Relaxed surfaces of RuSiLa3SbO2Cl (P4/nmm)

Miller indices refer to the conventional cell with roughly a = 4.2 Å, c = 21.5 Å. A slab's termination, or an adsorbate's site, needn't be the most stable one. Unless it was free, the lattice is the bulk crystal's, which may come from another functional.

A (001) slab (2 Cl, 6 La, 4 O, 2 Ru, 2 Sb and 2 Si atoms), relaxed in r2SCAN+rVV10:
18
Lattice="4.1789 0 0 0 4.1789 0 0 0 35.4541" pbc="T T F"
Cl 1.045 1.045 7.755
La 3.134 3.134 9.129
O 3.134 1.045 10.305
O 1.045 3.134 10.305
La 1.045 1.045 11.463
Sb 3.134 3.134 13.628
La 1.045 1.045 15.236
Si 3.134 3.134 16.64
Ru 3.134 1.045 17.727
Ru 1.045 3.134 17.727
Si 1.045 1.045 18.814
La 3.134 3.134 20.218
Sb 1.045 1.045 21.826
La 3.134 3.134 23.991
O 3.134 1.045 25.149
O 1.045 3.134 25.149
La 1.045 1.045 26.325
Cl 3.134 3.134 27.699

A (103) slab (6 Cl, 18 La, 12 O, 6 Ru, 6 Sb and 6 Si atoms), relaxed in r2SCAN+rVV10:
54
Lattice="4.1789 0 0 0 24.9647 0 0 0 27.1709" pbc="T T F"
La 3.134 15.421 8.06
Cl 1.045 3.714 8.722
Sb 1.045 12.993 8.686
O 1.045 8.394 9.103
Ru 1.045 17.246 9.188
O 1.045 0.494 9.293
La 3.134 9.339 9.61
Si 3.134 18.248 9.708
La 3.134 1.503 9.778
La 1.045 6.334 10.245
Si 1.045 15.187 10.381
La 1.045 23.415 10.446
O 3.134 7.335 10.726
Ru 3.134 16.173 10.93
Sb 3.134 20.633 10.976
O 3.134 24.452 10.978
Cl 3.134 4.204 11.432
La 3.134 12.898 11.365
La 1.045 18.233 12.182
Cl 1.045 1.683 12.257
Sb 1.045 10.323 12.267
O 1.045 6.448 12.602
Ru 1.045 15.043 12.709
O 1.045 23.476 12.771
La 3.134 7.495 13.178
Si 3.134 15.953 13.296
La 3.134 24.543 13.371
La 1.045 4.401 13.8
Si 1.045 12.99 13.875
La 1.045 21.449 13.992
O 3.134 5.468 14.4
Ru 3.134 13.9 14.462
O 3.134 22.496 14.568
Cl 3.134 2.296 14.914
Sb 3.134 18.621 14.904
La 3.134 10.711 14.989
Cl 1.045 24.74 15.738
La 1.045 16.046 15.806
O 1.045 4.492 16.193
Sb 1.045 8.311 16.195
Ru 1.045 12.77 16.241
O 1.045 21.608 16.445
La 3.134 5.528 16.725
Si 3.134 13.757 16.789
La 3.134 22.609 16.925
La 1.045 2.476 17.393
Si 1.045 10.696 17.462
La 1.045 19.604 17.561
O 3.134 3.485 17.878
Ru 3.134 11.697 17.983
O 3.134 20.549 18.068
Cl 3.134 0.265 18.449
Sb 3.134 15.95 18.485
La 1.045 13.523 19.111

A (113) slab (8 Cl, 24 La, 16 O, 8 Ru, 8 Sb and 8 Si atoms), relaxed in r2SCAN+rVV10:
72
Lattice="5.9099 0 0 2.9549 23.3377 0 0 0 25.8574" pbc="T T F"
Si 2.955 20.451 7.789
Cl 5.91 6.48 8.333
La 5.91 21.561 8.313
La 2.955 5.246 8.438
Sb 2.955 23.049 8.358
La 5.91 12.689 8.475
Sb 2.955 14.873 8.513
La 5.91 16.771 8.614
Ru 4.397 18.978 8.887
Ru 7.423 18.978 8.887
O 1.59 3.662 9.003
O 4.32 3.662 9.003
O 4.56 11.065 9.014
O 7.26 11.065 9.014
Cl 2.955 8.086 9.313
La 2.955 1.903 9.751
La 5.91 9.306 9.773
Si 2.955 17.307 9.802
La 2.955 11.394 10.646
La 5.91 4.022 10.665
Si 5.91 19.353 10.67
La 2.955 20.499 11.027
Cl 2.955 5.287 11.337
O 1.477 2.32 11.533
O 4.433 2.32 11.533
Sb 5.91 13.426 11.545
O 1.468 9.771 11.616
O 4.442 9.771 11.616
Ru 4.455 17.737 11.565
Ru 7.365 17.737 11.565
Sb 5.91 22.091 11.564
Cl 5.91 6.895 11.926
La 2.955 14.947 11.905
La 5.91 0.685 12.471
La 2.955 8.148 12.483
Si 5.91 16.146 12.512
Si 2.955 18.183 13.345
La 2.955 2.843 13.374
La 5.91 10.306 13.387
Cl 5.91 4.096 13.931
La 5.91 19.381 13.952
O 1.468 1.22 14.241
O 4.442 1.22 14.241
O 1.477 8.671 14.324
O 4.433 8.671 14.324
Sb 2.955 12.238 14.293
Ru 4.41 16.592 14.292
Ru 7.41 16.592 14.292
Sb 2.955 20.903 14.313
Cl 2.955 5.704 14.521
La 5.91 13.83 14.831
La 5.91 6.969 15.193
Si 2.955 14.975 15.188
La 5.91 22.935 15.212
La 5.91 1.685 16.085
La 2.955 9.088 16.107
Si 5.91 17.022 16.056
Cl 2.955 2.905 16.544
O 4.305 23.263 16.843
O 7.515 23.263 16.843
O 1.59 7.329 16.854
O 4.32 7.329 16.854
Ru 4.468 15.35 16.97
Ru 7.352 15.35 16.97
La 2.955 17.558 17.243
Sb 5.91 19.456 17.344
La 2.955 5.745 17.419
La 2.955 21.64 17.383
Cl 5.91 4.511 17.525
Sb 5.91 11.28 17.5
La 2.955 12.768 17.544
Si 5.91 13.878 18.069

A (101) slab (6 Cl, 18 La, 12 O, 6 Ru, 6 Sb and 6 Si atoms), relaxed in r2SCAN+rVV10:
54
Lattice="4.1789 0 0 0 21.9892 0 0 0 27.623" pbc="T T F"
La 1.045 5.42 8.176
O 3.134 6.414 8.273
La 3.134 19.091 8.354
Cl 1.045 9.3 8.587
Ru 1.045 21.205 8.683
Si 3.134 0.334 8.784
Sb 3.134 2.977 9.087
La 1.045 12.188 9.295
O 3.134 13.18 9.274
Sb 1.045 17.058 9.846
O 1.045 6.392 10.214
La 3.134 7.602 10.269
Si 1.045 19.798 10.586
Ru 3.134 20.898 10.713
La 1.045 1.333 11.065
Cl 3.134 10.662 11.06
O 1.045 13.241 11.293
La 3.134 14.398 11.348
La 1.045 4.973 12.148
O 3.134 6.151 12.234
La 3.134 18.11 12.39
Cl 1.045 8.612 12.66
Ru 1.045 20.583 12.784
Si 3.134 21.659 12.966
La 1.045 11.753 13.231
O 3.134 12.974 13.295
Sb 3.134 2.61 13.516
Sb 1.045 16.202 14.107
O 1.045 5.838 14.328
La 3.134 7.06 14.392
Si 1.045 19.143 14.657
Ru 3.134 20.219 14.839
Cl 3.134 10.2 14.963
La 1.045 0.703 15.233
O 1.045 12.662 15.389
La 3.134 13.839 15.475
La 1.045 4.414 16.274
O 3.134 5.572 16.33
Cl 1.045 8.151 16.563
La 3.134 17.479 16.558
Ru 1.045 19.904 16.91
Si 3.134 21.003 17.037
La 1.045 11.211 17.354
O 3.134 12.421 17.409
Sb 3.134 1.755 17.777
O 1.045 5.632 18.349
La 3.134 6.625 18.328
Sb 1.045 15.835 18.536
Si 1.045 18.479 18.839
Ru 3.134 19.597 18.94
Cl 3.134 9.513 19.036
La 1.045 21.711 19.269
O 1.045 12.399 19.35
La 3.134 13.393 19.447
